Relaxed surfaces of Ca6BiO8 (Fm-3m)

Miller indices refer to the conventional cell with roughly a = 9.7 Å. A slab's termination, or an adsorbate's site, needn't be the most stable one. Unless it was free, the lattice is the bulk crystal's, which may come from another functional.

A (100) slab (2 Bi, 12 Ca and 16 O atoms), relaxed in RPBE with the first 15 atoms held:
30
Lattice="6.9485 0 0 0 6.9485 0 0 0 22.5636" pbc="T T F"
Ca 3.474 0 10.14
O 1.86 1.86 10.14
O 5.089 1.86 10.14
Ca 0 3.474 10.14
Bi 3.474 3.474 10.14
O 1.86 5.089 10.14
O 5.089 5.089 10.14
O 3.474 3.474 12.423
O 3.474 0 12.597
Ca 1.737 1.737 12.597
Ca 5.211 1.737 12.597
O 0 3.474 12.597
Ca 1.737 5.211 12.597
Ca 5.211 5.211 12.597
O 0 0 12.771
O 0 0 7.447
O 3.474 0 7.809
Ca 1.667 1.667 7.763
Ca 5.282 1.667 7.763
O 0 3.474 7.809
O 3.474 3.474 7.8
Ca 1.667 5.282 7.763
Ca 5.282 5.282 7.763
O 1.588 1.588 14.924
O 5.36 1.588 14.924
O 1.588 5.36 14.924
O 5.36 5.36 14.924
Bi 0 0 15.006
Ca 3.474 0 15.024
Ca 0 3.474 15.024

A (100) slab (2 Bi, 12 Ca and 16 O atoms), relaxed in RPBE with the first 15 atoms held:
30
Lattice="6.9485 0 0 0 6.9485 0 0 0 22.5636" pbc="T T F"
Bi 0 0 6.308
Ca 3.474 0 6.29
Ca 0 3.474 6.29
O 1.588 1.588 6.389
O 5.36 1.588 6.389
O 1.588 5.36 6.389
O 5.36 5.36 6.389
O 0 0 8.543
O 3.474 0 8.717
Ca 1.737 1.737 8.717
Ca 5.211 1.737 8.717
O 0 3.474 8.717
Ca 1.737 5.211 8.717
Ca 5.211 5.211 8.717
O 3.474 3.474 8.89
Ca 3.474 0 11.156
O 1.874 1.874 11.193
O 5.074 1.874 11.193
Ca 0 3.474 11.156
Bi 3.474 3.474 11.205
O 1.874 5.074 11.193
O 5.074 5.074 11.193
O 3.474 0 13.5
O 0 3.474 13.5
O 3.474 3.474 13.529
Ca 1.666 1.666 13.559
Ca 5.282 1.666 13.559
Ca 1.666 5.282 13.559
Ca 5.282 5.282 13.559
O 0 0 13.877

A (100) slab with N added as an adsorbate (2 Bi, 12 Ca, 1 N and 16 O atoms), relaxed in RPBE with the first 15 atoms held:
31
Lattice="6.9485 0 0 0 6.9485 0 0 0 22.5636" pbc="T T F"
O 0 0 6.197
Ca 1.667 1.667 6.513
Ca 5.282 1.667 6.513
Ca 1.667 5.282 6.513
Ca 5.282 5.282 6.513
O 3.474 0 6.559
O 0 3.474 6.559
O 3.474 3.474 6.55
Ca 3.474 0 8.89
O 1.86 1.86 8.89
O 5.089 1.86 8.89
Ca 0 3.474 8.89
Bi 3.474 3.474 8.89
O 1.86 5.089 8.89
O 5.089 5.089 8.89
Ca 5.229 1.72 11.243
O 3.473 3.476 11.153
Ca 1.76 1.734 11.423
O 0.026 3.462 11.39
Ca 1.75 5.199 11.368
Ca 5.215 5.188 11.423
O 3.487 6.922 11.39
O 6.895 0.054 11.767
O 4.954 1.994 13.579
O 1.63 1.523 13.723
O 5.426 5.319 13.723
O 1.608 5.34 13.797
Ca 0.013 3.442 13.875
Ca 3.506 6.935 13.875
Bi 0.108 6.841 13.955
N 5.395 1.553 14.749

A (100) slab with N added as an adsorbate (2 Bi, 12 Ca, 1 N and 16 O atoms), relaxed in RPBE with the first 15 atoms held:
31
Lattice="6.9485 0 0 0 6.9485 0 0 0 22.5636" pbc="T T F"
O 0 0 6.197
Ca 1.667 1.667 6.513
Ca 5.282 1.667 6.513
Ca 1.667 5.282 6.513
Ca 5.282 5.282 6.513
O 3.474 0 6.559
O 0 3.474 6.559
O 3.474 3.474 6.55
Ca 3.474 0 8.89
O 1.86 1.86 8.89
O 5.089 1.86 8.89
Ca 0 3.474 8.89
Bi 3.474 3.474 8.89
O 1.86 5.089 8.89
O 5.089 5.089 8.89
Ca 1.768 1.728 11.254
Ca 5.181 1.728 11.254
O 3.474 3.371 11.323
Ca 1.822 5.15 11.335
Ca 5.127 5.15 11.335
O 3.474 0.056 11.397
O 0 3.435 11.517
O 0 6.701 11.89
Ca 3.474 0.338 13.795
O 1.486 1.556 13.809
O 5.462 1.556 13.809
Ca 0 3.317 13.775
O 2.308 5.113 13.756
O 4.64 5.113 13.756
Bi 0 0.04 13.997
N 3.474 4.983 14.563

A (100) slab (2 Bi, 12 Ca and 16 O atoms), relaxed in RPBE with the first 15 atoms held:
30
Lattice="6.9485 0 0 0 6.9485 0 0 0 22.5636" pbc="T T F"
O 0 0 6.197
Ca 1.667 1.667 6.513
Ca 5.282 1.667 6.513
Ca 1.667 5.282 6.513
Ca 5.282 5.282 6.513
O 3.474 0 6.559
O 0 3.474 6.559
O 3.474 3.474 6.55
Ca 3.474 0 8.89
O 1.86 1.86 8.89
O 5.089 1.86 8.89
Ca 0 3.474 8.89
Bi 3.474 3.474 8.89
O 1.86 5.089 8.89
O 5.089 5.089 8.89
O 3.476 3.473 11.083
Ca 1.723 1.721 11.398
Ca 5.228 1.721 11.397
O 0.001 3.473 11.364
Ca 1.723 5.226 11.398
Ca 5.227 5.226 11.398
O 3.475 6.947 11.364
O 0.002 6.947 11.642
O 1.599 1.596 13.706
O 5.352 1.596 13.706
O 1.599 5.349 13.706
O 5.352 5.349 13.706
Ca 0.002 3.474 13.814
Ca 3.475 6.947 13.814
Bi 0.001 6.948 13.87

A (100) slab with O added as an adsorbate (2 Bi, 12 Ca and 17 O atoms), relaxed in RPBE with the first 15 atoms held:
31
Lattice="6.9485 0 0 0 6.9485 0 0 0 22.5636" pbc="T T F"
Bi 0 0 6.308
Ca 3.474 0 6.29
Ca 0 3.474 6.29
O 1.588 1.588 6.389
O 5.36 1.588 6.389
O 1.588 5.36 6.389
O 5.36 5.36 6.389
O 0 0 8.543
O 3.474 0 8.717
Ca 1.737 1.737 8.717
Ca 5.211 1.737 8.717
O 0 3.474 8.717
Ca 1.737 5.211 8.717
Ca 5.211 5.211 8.717
O 3.474 3.474 8.89
Ca 3.474 0 11.161
O 1.885 1.885 11.198
O 5.063 1.885 11.198
Ca 0 3.474 11.161
Bi 3.474 3.474 11.181
O 1.885 5.063 11.198
O 5.063 5.063 11.198
O 0 0 13.104
O 3.474 0 13.518
O 0 3.474 13.518
O 3.474 3.474 13.547
Ca 1.688 1.688 13.574
Ca 5.261 1.688 13.574
Ca 1.688 5.261 13.574
Ca 5.261 5.261 13.574
O 0 0 14.635

A (100) slab with O added as an adsorbate (2 Bi, 12 Ca and 17 O atoms), relaxed in RPBE with the first 15 atoms held:
31
Lattice="6.9485 0 0 0 6.9485 0 0 0 22.5636" pbc="T T F"
Bi 0 0 6.308
Ca 3.474 0 6.29
Ca 0 3.474 6.29
O 1.588 1.588 6.389
O 5.36 1.588 6.389
O 1.588 5.36 6.389
O 5.36 5.36 6.389
O 0 0 8.543
O 3.474 0 8.717
Ca 1.737 1.737 8.717
Ca 5.211 1.737 8.717
O 0 3.474 8.717
Ca 1.737 5.211 8.717
Ca 5.211 5.211 8.717
O 3.474 3.474 8.89
Ca 0.012 3.474 11.07
Ca 3.443 0 11.169
O 1.872 1.886 11.213
O 5.077 1.874 11.207
Bi 3.479 3.474 11.22
O 1.872 5.063 11.213
O 5.077 5.075 11.207
O 6.889 3.474 13.335
O 3.477 0 13.547
O 3.521 3.474 13.505
Ca 5.249 1.627 13.596
Ca 5.249 5.322 13.596
Ca 1.67 1.671 13.662
Ca 1.67 5.277 13.662
O 6.932 0 13.849
O 0.411 3.474 14.769

A (100) slab with Cl added as an adsorbate (2 Bi, 12 Ca, 1 Cl and 16 O atoms), relaxed in RPBE with the first 15 atoms held:
31
Lattice="6.9485 0 0 0 6.9485 0 0 0 22.5636" pbc="T T F"
Bi 0 0 6.308
Ca 3.474 0 6.29
Ca 0 3.474 6.29
O 1.588 1.588 6.389
O 5.36 1.588 6.389
O 1.588 5.36 6.389
O 5.36 5.36 6.389
O 0 0 8.543
O 3.474 0 8.717
Ca 1.737 1.737 8.717
Ca 5.211 1.737 8.717
O 0 3.474 8.717
Ca 1.737 5.211 8.717
Ca 5.211 5.211 8.717
O 3.474 3.474 8.89
O 1.94 1.944 11.121
O 5.015 1.919 11.126
O 1.94 5.004 11.121
O 5.015 5.029 11.126
Ca 3.395 0 11.249
Ca 0.029 3.474 11.211
Bi 3.48 3.474 11.161
O 3.52 3.474 13.266
O 6.883 3.474 13.448
O 3.498 0 13.528
Ca 5.299 1.664 13.62
Ca 5.299 5.285 13.62
O 0.01 0 13.864
Ca 1.688 1.733 13.898
Ca 1.688 5.216 13.898
Cl 2.224 3.474 16.04

A (100) slab with Cl added as an adsorbate (2 Bi, 12 Ca, 1 Cl and 16 O atoms), relaxed in RPBE with the first 15 atoms held:
31
Lattice="6.9485 0 0 0 6.9485 0 0 0 22.5636" pbc="T T F"
Bi 0 0 6.308
Ca 3.474 0 6.29
Ca 0 3.474 6.29
O 1.588 1.588 6.389
O 5.36 1.588 6.389
O 1.588 5.36 6.389
O 5.36 5.36 6.389
O 0 0 8.543
O 3.474 0 8.717
Ca 1.737 1.737 8.717
Ca 5.211 1.737 8.717
O 0 3.474 8.717
Ca 1.737 5.211 8.717
Ca 5.211 5.211 8.717
O 3.474 3.474 8.89
O 1.939 1.939 11.12
O 5.011 1.928 11.131
Bi 3.48 3.48 11.145
O 1.928 5.011 11.131
O 5.031 5.031 11.114
Ca 3.437 0.011 11.235
Ca 0.011 3.437 11.235
O 3.51 3.51 13.234
O 6.919 3.483 13.507
O 3.483 6.919 13.507
Ca 5.309 5.309 13.611
Ca 5.204 1.712 13.798
Ca 1.712 5.204 13.798
Ca 1.671 1.671 13.856
O 6.943 6.943 13.888
Cl 2.924 2.924 15.988
